Relaxed structures: Zn0.1875Cd0.8125Se/Zn0.125Cd0.5Mg0.375S0.4375Se0.5625 on Zn0.25Cd0.75Se(001)

Each layer is strained to the substrate's lattice, and an alloy is one quasirandom cell.

Bulk Zn0.125Cd0.5Mg0.375S0.4375Se0.5625, strained in its (001) plane (8 Cd, 6 Mg, 7 S, 9 Se and 2 Zn atoms), relaxed in r2SCAN+rVV10:
32
Lattice="8.4825 0 0 0 8.4825 0 0 0 11.3395" pbc="T T T"
Cd 0.074 0.061 0.557
Cd 4.173 0.072 0.585
Mg 8.457 4.157 0.646
Cd 4.233 4.179 0.686
S 6.422 4.202 2.011
Se 6.375 0.03 2.057
Se 2.112 0.029 2.231
Se 2.037 4.218 2.165
Cd 6.39 6.283 3.507
Cd 6.44 2.191 3.598
Mg 2.095 6.343 3.593
Mg 2.036 2.148 3.658
Se 4.204 2.2 5.012
Se 4.212 6.266 5.024
S 0.048 2.152 5.09
Se 0.033 6.352 5.1
Mg 8.455 0.085 6.427
Cd 4.228 0 6.465
Mg 0.053 4.181 6.493
Mg 4.214 4.216 6.572
S 6.39 4.203 7.699
S 6.42 0.044 7.765
S 2.114 4.209 7.898
Se 2.048 0.026 7.969
Zn 2.103 6.264 9.126
Cd 6.398 6.35 9.069
Cd 6.375 2.143 9.199
Zn 2.113 2.212 9.233
S 0.114 2.203 10.512
S 4.13 2.158 10.464
Se 0.103 6.276 10.541
Se 4.153 6.336 10.478

A superlattice of the two layers (33 Cd, 9 Mg, 9 S, 39 Se and 6 Zn atoms), relaxed in r2SCAN:
96
Lattice="8.4825 0 0 0 8.4825 0 0 0 35.232" pbc="T T T"
Zn 0.001 0.054 0.737
Cd 0.01 4.193 0.723
Cd 4.26 8.472 0.835
Cd 4.248 4.248 0.861
Se 1.982 0.01 2.204
Se 6.519 0.013 2.213
Se 2.081 4.24 2.335
Se 6.418 4.239 2.326
Cd 2.039 2.084 3.838
Cd 6.454 2.091 3.841
Cd 2.027 6.406 3.823
Cd 6.468 6.401 3.823
Se 4.247 6.374 5.242
Se 4.246 2.116 5.266
Se 0.006 2.121 5.521
Se 0.005 6.368 5.52
Zn 0.003 0.003 6.818
Zn 0.003 4.244 6.825
Cd 4.244 4.253 6.806
Cd 4.245 8.478 6.807
Se 2.012 0.002 8.209
Se 6.477 0.002 8.209
Se 2.007 4.244 8.238
Se 6.482 4.243 8.239
Cd 2.048 2.105 9.788
Cd 6.437 2.104 9.789
Cd 2.047 6.38 9.787
Cd 6.437 6.381 9.787
Se 4.241 2.112 11.243
Se 4.242 6.372 11.24
Se 0.001 2.006 11.448
Se 0.001 6.478 11.444
Cd 4.233 0 12.824
Cd 4.244 4.243 12.784
Cd 8.476 4.244 12.851
Zn 0.002 8.48 12.866
Se 2.015 8.476 14.282
Se 6.46 8.477 14.266
Se 2.141 4.247 14.358
Se 6.337 4.246 14.369
Cd 2.091 2.103 15.873
Cd 6.384 2.087 15.87
Cd 2.101 6.379 15.893
Cd 6.374 6.395 15.888
Se 4.239 2.111 17.401
Se 4.239 6.374 17.434
Se 8.476 2.177 17.463
Se 8.475 6.303 17.468
Cd 0.017 0 18.941
Cd 4.22 0.018 18.986
Cd 4.265 4.228 18.985
Mg 8.42 4.24 18.972
Se 2.039 4.233 20.434
S 6.421 4.231 20.366
Se 6.376 0.011 20.489
Se 2.102 0.013 20.551
Mg 2.034 2.158 21.93
Cd 6.439 2.219 21.935
Mg 2.1 6.329 21.891
Cd 6.395 6.265 21.901
Se 4.18 2.219 23.304
Se 4.186 6.269 23.346
S 0.067 2.152 23.384
Se 0.067 6.338 23.425
Cd 4.218 0.019 24.747
Mg 8.466 0.082 24.701
Mg 0.048 4.164 24.784
Mg 4.198 4.223 24.861
S 6.424 0.045 26.025
S 6.38 4.201 25.953
Se 2.041 0.027 26.247
S 2.104 4.206 26.158
Cd 6.39 6.345 27.318
Zn 2.092 6.255 27.373
Cd 6.37 2.147 27.452
Zn 2.104 2.221 27.48
S 4.121 2.177 28.7
Se 4.142 6.307 28.719
S 0.111 2.223 28.751
Se 0.097 6.256 28.784
Cd 0.085 0.062 30.086
Cd 4.154 0.068 30.108
Mg 8.465 4.155 30.238
Cd 4.222 4.17 30.293
Se 6.368 0.034 31.532
S 6.431 4.187 31.591
Se 2.112 0.03 31.756
Se 2.022 4.194 31.78
Cd 6.402 6.322 33
Cd 6.457 2.136 33.125
Mg 2.1 6.365 33.118
Mg 2.037 2.096 33.235
Se 4.227 2.131 34.534
Se 4.231 6.346 34.503
S 0.033 1.995 34.631
Se 0.025 6.479 34.595
